Relaxed structures from a DFT study of the reaction Si-H* + HfI4 → Si-HfI3* + HI (ligand exchange on a hydrogen-ended surface) on Si(100)-(2×1), with one H on each dimer atom

They can include metastable forms and reference structures, such as a clean host or a free molecule. Learned potentials proposed many of the starting structures, and made any amorphous part.

A slab (H24HfI4Si56), relaxed in r2SCAN+rVV10 with the first 32 atoms held:
85
Lattice="10.8715 0 0 0 10.8715 0 0 0 30" pbc="T T F"
H 0.806 0.806 6.005
H 6.239 0.804 6
H 1.912 1.912 6.005
H 7.35 1.914 6
H 3.524 3.524 6.005
H 8.957 3.522 6
H 4.63 4.63 6.005
H 10.068 4.632 6
H 0.804 6.239 6
H 6.242 6.242 6.005
H 7.348 7.348 6.005
H 1.914 7.35 6
H 3.522 8.957 6
H 8.959 8.959 6.005
H 4.632 10.068 6
H 10.066 10.066 6.005
Si 0 0 6.928
Si 5.436 0 6.928
Si 2.718 2.718 6.928
Si 8.154 2.718 6.928
Si 0 5.436 6.928
Si 5.436 5.436 6.928
Si 2.718 8.154 6.928
Si 8.154 8.154 6.928
Si 4.077 1.359 8.287
Si 9.513 1.359 8.287
Si 1.359 4.077 8.287
Si 6.795 4.077 8.287
Si 4.077 6.795 8.287
Si 9.513 6.795 8.287
Si 1.359 9.513 8.287
Si 6.795 9.513 8.287
Si 8.129 0.025 9.642
Si 5.46 2.693 9.643
Si 10.849 2.741 9.644
Si 8.177 5.413 9.644
Si 2.697 5.457 9.643
Si 0.022 8.132 9.643
Si 5.412 8.177 9.644
Si 2.741 10.849 9.643
Si 1.36 1.36 10.918
Si 4.08 4.074 10.917
Si 6.794 6.794 10.918
Si 9.51 9.515 10.916
Si 6.795 1.359 11.086
Si 9.511 4.076 11.084
Si 1.359 6.794 11.08
Si 4.078 9.514 11.084
Si 10.867 0.003 12.232
Si 2.723 2.714 12.234
Si 5.439 5.43 12.234
Si 8.15 8.158 12.232
Si 5.436 0.002 12.489
Si 8.152 2.718 12.489
Si 0.001 5.436 12.48
Si 2.718 8.153 12.48
Si 9.589 1.288 13.73
Si 4.004 1.435 13.735
Si 1.439 4.002 13.717
Si 6.719 4.15 13.735
Si 4.151 6.715 13.717
Si 9.438 6.874 13.716
Si 6.865 9.436 13.73
Si 1.28 9.587 13.716
Si 2.204 0.503 14.935
Si 0.517 2.213 14.936
Si 3.221 4.932 14.941
Si 7.651 5.949 14.935
Si 5.941 7.636 14.936
Si 10.369 8.656 14.941
Si 8.665 10.36 14.934
Si 4.924 3.23 14.954
H 2.543 0.122 16.337
H 0.177 2.59 16.338
H 2.839 5.314 16.334
H 8.032 5.61 16.337
H 5.564 7.977 16.338
H 10.753 8.272 16.331
H 8.283 10.742 16.329
H 5.29 2.865 16.354
I 8.33 2.892 17.989
I 5.255 10.699 17.983
Hf 7.495 0.652 19.165
I 9.376 9.631 19.248
I 6.866 1.277 21.67

A slab (H24HfI4Si56), relaxed in r2SCAN+rVV10 with the first 32 atoms held:
85
Lattice="10.8715 0 0 0 10.8715 0 0 0 30" pbc="T T F"
H 0.806 0.806 6.006
H 6.239 0.804 6
H 1.912 1.912 6.006
H 7.35 1.914 6
H 3.524 3.524 6.006
H 8.957 3.522 6
H 4.63 4.63 6.006
H 10.068 4.632 6
H 0.804 6.239 6
H 6.242 6.242 6.006
H 7.348 7.348 6.006
H 1.914 7.35 6
H 3.522 8.957 6
H 8.959 8.959 6.006
H 4.632 10.068 6
H 10.066 10.066 6.006
Si 0 0 6.928
Si 5.436 0 6.928
Si 2.718 2.718 6.928
Si 8.154 2.718 6.928
Si 0 5.436 6.928
Si 5.436 5.436 6.928
Si 2.718 8.154 6.928
Si 8.154 8.154 6.928
Si 4.077 1.359 8.287
Si 9.513 1.359 8.287
Si 1.359 4.077 8.287
Si 6.795 4.077 8.287
Si 4.077 6.795 8.287
Si 9.513 6.795 8.287
Si 1.359 9.513 8.287
Si 6.795 9.513 8.287
Si 8.134 0.024 9.645
Si 5.462 2.693 9.643
Si 10.847 2.74 9.645
Si 8.176 5.412 9.644
Si 2.696 5.46 9.643
Si 0.022 8.131 9.645
Si 5.413 8.176 9.644
Si 2.74 10.848 9.644
Si 1.355 1.356 10.92
Si 4.081 4.078 10.918
Si 6.793 6.792 10.918
Si 9.514 9.517 10.923
Si 6.801 1.362 11.089
Si 9.509 4.072 11.085
Si 1.358 6.796 11.083
Si 4.079 9.514 11.084
Si 0.003 0.001 12.247
Si 2.716 2.721 12.226
Si 5.443 5.429 12.241
Si 8.149 8.156 12.232
Si 5.44 0.002 12.483
Si 8.156 2.717 12.503
Si 10.869 5.432 12.481
Si 2.718 8.154 12.484
Si 9.598 1.284 13.748
Si 4.002 1.438 13.712
Si 1.434 4 13.722
Si 4.153 6.72 13.721
Si 9.433 6.869 13.714
Si 6.871 9.439 13.733
Si 1.289 9.585 13.737
Si 6.719 4.151 13.75
Si 2.228 0.507 14.946
Si 4.909 3.225 14.948
Si 3.217 4.935 14.941
Si 7.645 5.959 14.949
Si 5.935 7.651 14.945
Si 10.369 8.643 14.943
Si 8.674 10.351 14.945
Si 0.526 2.21 14.959
H 2.641 0.136 16.331
H 5.243 2.837 16.348
H 2.841 5.312 16.336
H 5.542 8.018 16.336
H 10.734 8.238 16.332
H 8.296 10.721 16.342
H 0.17 2.601 16.354
H 8.031 5.622 16.35
I 8.034 2.823 17.923
I 0.199 10.659 18.621
I 6.806 9.586 19.047
Hf 8.642 0.633 19.319
I 8.735 1.321 21.885

A slab (H23HfI3Si56), relaxed in r2SCAN+rVV10 with the first 32 atoms held:
83
Lattice="10.8715 0 0 0 10.8715 0 0 0 30" pbc="T T F"
H 0.806 0.806 6.005
H 6.239 0.804 6
H 1.912 1.912 6.005
H 7.35 1.914 6
H 3.524 3.524 6.005
H 8.957 3.522 6
H 4.63 4.63 6.005
H 10.068 4.632 6
H 0.804 6.239 6
H 6.242 6.242 6.005
H 7.348 7.348 6.005
H 1.914 7.35 6
H 3.522 8.957 6
H 8.959 8.959 6.005
H 4.632 10.068 6
H 10.066 10.066 6.005
Si 0 0 6.928
Si 5.436 0 6.928
Si 2.718 2.718 6.928
Si 8.154 2.718 6.928
Si 0 5.436 6.928
Si 5.436 5.436 6.928
Si 2.718 8.154 6.928
Si 8.154 8.154 6.928
Si 4.077 1.359 8.287
Si 9.513 1.359 8.287
Si 1.359 4.077 8.287
Si 6.795 4.077 8.287
Si 4.077 6.795 8.287
Si 9.513 6.795 8.287
Si 1.359 9.513 8.287
Si 6.795 9.513 8.287
Si 8.132 0.021 9.646
Si 5.463 2.691 9.642
Si 10.848 2.741 9.642
Si 8.177 5.41 9.644
Si 2.691 5.462 9.641
Si 0.019 8.135 9.644
Si 5.413 8.178 9.642
Si 2.743 10.848 9.644
Si 1.357 1.358 10.915
Si 4.077 4.077 10.903
Si 6.795 6.796 10.915
Si 9.511 9.514 10.928
Si 6.798 1.355 11.088
Si 9.51 4.07 11.087
Si 1.354 6.8 11.081
Si 4.084 9.516 11.087
Si 0.001 0.004 12.242
Si 2.72 2.721 12.217
Si 5.433 5.433 12.217
Si 8.149 8.154 12.242
Si 5.446 0 12.497
Si 8.154 2.708 12.497
Si 10.865 5.438 12.478
Si 2.715 8.16 12.478
Si 9.596 1.275 13.749
Si 4 1.444 13.713
Si 1.435 4.005 13.702
Si 6.709 4.153 13.714
Si 4.149 6.718 13.701
Si 9.423 6.862 13.73
Si 6.878 9.43 13.75
Si 1.292 9.601 13.73
Si 2.223 0.523 14.945
Si 0.518 2.23 14.942
Si 4.91 3.243 14.927
Si 3.212 4.942 14.924
Si 7.631 5.931 14.945
Si 5.923 7.636 14.942
Si 10.368 8.656 14.927
Si 8.65 10.376 15.016
H 2.642 0.145 16.326
H 0.146 2.654 16.322
H 5.269 2.884 16.328
H 2.833 5.322 16.317
H 8.009 5.513 16.326
H 5.498 8.007 16.322
H 10.768 8.255 16.315
Hf 8.657 10.359 17.668
I 6.852 1.29 18.415
I 0.201 0.181 18.558
I 7.963 7.947 18.567

A slab (H23HfI3Si56), relaxed in r2SCAN+rVV10 with the first 32 atoms held:
83
Lattice="10.8715 0 0 0 10.8715 0 0 0 30" pbc="T T F"
H 0.806 0.806 6.005
H 6.239 0.804 6
H 1.912 1.912 6.005
H 7.35 1.914 6
H 3.524 3.524 6.005
H 8.957 3.522 6
H 4.63 4.63 6.005
H 10.068 4.632 6
H 0.804 6.239 6
H 6.242 6.242 6.005
H 7.348 7.348 6.005
H 1.914 7.35 6
H 3.522 8.957 6
H 8.959 8.959 6.005
H 4.632 10.068 6
H 10.066 10.066 6.005
Si 0 0 6.928
Si 5.436 0 6.928
Si 2.718 2.718 6.928
Si 8.154 2.718 6.928
Si 0 5.436 6.928
Si 5.436 5.436 6.928
Si 2.718 8.154 6.928
Si 8.154 8.154 6.928
Si 4.077 1.359 8.287
Si 9.513 1.359 8.287
Si 1.359 4.077 8.287
Si 6.795 4.077 8.287
Si 4.077 6.795 8.287
Si 9.513 6.795 8.287
Si 1.359 9.513 8.287
Si 6.795 9.513 8.287
Si 8.132 0.025 9.645
Si 5.463 2.692 9.642
Si 10.846 2.74 9.642
Si 8.176 5.412 9.646
Si 2.695 5.461 9.642
Si 0.019 8.134 9.643
Si 5.412 8.175 9.643
Si 2.745 10.848 9.643
Si 1.358 1.357 10.911
Si 4.081 4.078 10.908
Si 6.792 6.796 10.92
Si 9.512 9.517 10.923
Si 6.801 1.361 11.089
Si 9.506 4.068 11.088
Si 1.354 6.796 11.079
Si 4.083 9.515 11.086
Si 2.714 2.724 12.214
Si 5.442 5.425 12.232
Si 8.143 8.165 12.237
Si 0.007 10.87 12.238
Si 5.446 0.004 12.491
Si 8.155 2.71 12.509
Si 10.862 5.435 12.474
Si 2.714 8.156 12.475
Si 9.601 1.266 13.741
Si 3.996 1.444 13.7
Si 1.431 4.004 13.706
Si 6.714 4.149 13.749
Si 4.147 6.716 13.699
Si 9.42 6.868 13.708
Si 1.289 9.589 13.731
Si 6.876 9.445 13.753
Si 2.23 0.511 14.935
Si 0.527 2.214 14.938
Si 4.893 3.234 14.935
Si 3.207 4.943 14.926
Si 7.636 5.957 14.947
Si 5.919 7.645 14.932
Si 10.366 8.641 14.929
Si 8.66 10.373 15.023
H 2.654 0.143 16.317
H 0.17 2.61 16.332
H 5.206 2.845 16.338
H 2.827 5.325 16.319
H 8.026 5.617 16.347
H 5.495 7.993 16.318
H 10.755 8.192 16.298
Hf 8.65 0.109 17.613
I 7.917 2.655 17.858
I 0.248 10.659 18.574
I 6.936 9.32 18.784

A slab (H23HfI3Si56), relaxed in r2SCAN+rVV10 with the first 32 atoms held:
83
Lattice="10.8715 0 0 0 10.8715 0 0 0 30" pbc="T T F"
H 0.806 0.806 6.006
H 6.239 0.804 6
H 1.912 1.912 6.006
H 7.35 1.914 6
H 3.524 3.524 6.006
H 8.957 3.522 6
H 4.63 4.63 6.006
H 10.068 4.632 6
H 0.804 6.239 6
H 6.242 6.242 6.006
H 7.348 7.348 6.006
H 1.914 7.35 6
H 3.522 8.957 6
H 8.959 8.959 6.006
H 4.632 10.068 6
H 10.066 10.066 6.006
Si 0 0 6.928
Si 5.436 0 6.928
Si 2.718 2.718 6.928
Si 8.154 2.718 6.928
Si 0 5.436 6.928
Si 5.436 5.436 6.928
Si 2.718 8.154 6.928
Si 8.154 8.154 6.928
Si 4.077 1.359 8.287
Si 9.513 1.359 8.287
Si 1.359 4.077 8.287
Si 6.795 4.077 8.287
Si 4.077 6.795 8.287
Si 9.513 6.795 8.287
Si 1.359 9.513 8.287
Si 6.795 9.513 8.287
Si 8.129 0.022 9.645
Si 5.462 2.691 9.643
Si 10.85 2.742 9.643
Si 8.178 5.409 9.643
Si 2.693 5.459 9.642
Si 0.02 8.135 9.643
Si 5.414 8.18 9.642
Si 2.742 10.849 9.647
Si 1.358 1.362 10.92
Si 4.076 4.073 10.908
Si 6.796 6.796 10.911
Si 9.509 9.514 10.923
Si 6.793 1.353 11.089
Si 9.511 4.07 11.086
Si 1.357 6.8 11.079
Si 4.086 9.519 11.088
Si 10.86 0.011 12.237
Si 2.729 2.712 12.232
Si 5.429 5.44 12.214
Si 8.155 8.147 12.237
Si 5.444 -0.001 12.509
Si 8.15 2.708 12.49
Si 10.869 5.439 12.474
Si 2.718 8.163 12.474
Si 4.005 1.44 13.749
Si 1.438 4.007 13.699
Si 6.71 4.158 13.7
Si 4.15 6.723 13.706
Si 9.436 6.865 13.729
Si 6.888 9.424 13.741
Si 1.286 9.605 13.708
Si 9.581 1.278 13.752
Si 2.196 0.518 14.947
Si 0.509 2.234 14.931
Si 4.92 3.261 14.934
Si 3.211 4.947 14.925
Si 7.644 5.924 14.934
Si 5.941 7.627 14.939
Si 10.384 8.66 14.928
Si 8.653 10.365 15.021
H 2.534 0.128 16.347
H 0.159 2.655 16.317
H 5.31 2.948 16.338
H 2.83 5.327 16.318
H 8.011 5.5 16.316
H 5.543 7.983 16.333
H 10.833 8.271 16.297
Hf 8.034 10.377 17.609
I 5.484 0.227 17.847
I 8.37 7.911 18.574
I 9.679 1.232 18.782

A slab (H23HfI3Si56), relaxed in r2SCAN+rVV10 with the first 32 atoms held:
83
Lattice="10.8715 0 0 0 10.8715 0 0 0 30" pbc="T T F"
H 0.806 0.806 6.006
H 6.239 0.804 6
H 1.912 1.912 6.006
H 7.35 1.914 6
H 3.524 3.524 6.006
H 8.957 3.522 6
H 4.63 4.63 6.006
H 10.068 4.632 6
H 0.804 6.239 6
H 6.242 6.242 6.006
H 7.348 7.348 6.006
H 1.914 7.35 6
H 3.522 8.957 6
H 8.959 8.959 6.006
H 4.632 10.068 6
H 10.066 10.066 6.006
Si 0 0 6.928
Si 5.436 0 6.928
Si 2.718 2.718 6.928
Si 8.154 2.718 6.928
Si 0 5.436 6.928
Si 5.436 5.436 6.928
Si 2.718 8.154 6.928
Si 8.154 8.154 6.928
Si 4.077 1.359 8.287
Si 9.513 1.359 8.287
Si 1.359 4.077 8.287
Si 6.795 4.077 8.287
Si 4.077 6.795 8.287
Si 9.513 6.795 8.287
Si 1.359 9.513 8.287
Si 6.795 9.513 8.287
Si 8.133 0.023 9.646
Si 5.463 2.691 9.642
Si 10.846 2.74 9.643
Si 8.177 5.412 9.646
Si 2.693 5.463 9.642
Si 0.018 8.134 9.644
Si 5.413 8.177 9.643
Si 2.745 10.848 9.643
Si 1.358 1.357 10.912
Si 4.08 4.078 10.905
Si 6.794 6.797 10.918
Si 9.511 9.515 10.928
Si 6.801 1.359 11.089
Si 9.508 4.069 11.088
Si 1.353 6.798 11.081
Si 4.084 9.515 11.087
Si 0.007 -0.001 12.24
Si 2.714 2.726 12.213
Si 5.44 5.427 12.225
Si 8.144 8.161 12.242
Si 5.447 0.003 12.493
Si 8.155 2.711 12.505
Si 10.861 5.437 12.478
Si 2.715 8.159 12.476
Si 9.602 1.269 13.741
Si 3.998 1.447 13.699
Si 1.431 4.005 13.707
Si 6.713 4.152 13.738
Si 4.148 6.716 13.695
Si 9.417 6.865 13.721
Si 1.291 9.593 13.735
Si 6.877 9.439 13.756
Si 2.232 0.519 14.935
Si 0.522 2.22 14.943
Si 4.899 3.238 14.929
Si 3.209 4.944 14.923
Si 5.916 7.641 14.936
Si 10.365 8.646 14.93
Si 7.631 5.947 14.957
Si 8.659 10.379 15.02
H 2.673 0.148 16.31
H 0.146 2.624 16.33
H 5.227 2.859 16.332
H 2.832 5.327 16.317
H 5.475 7.999 16.314
H 10.747 8.21 16.308
H 8.014 5.575 16.352
Hf 8.731 10.707 17.652
I 7.585 2.178 18.171
I 0.381 10.771 18.529
I 7.444 8.633 18.709
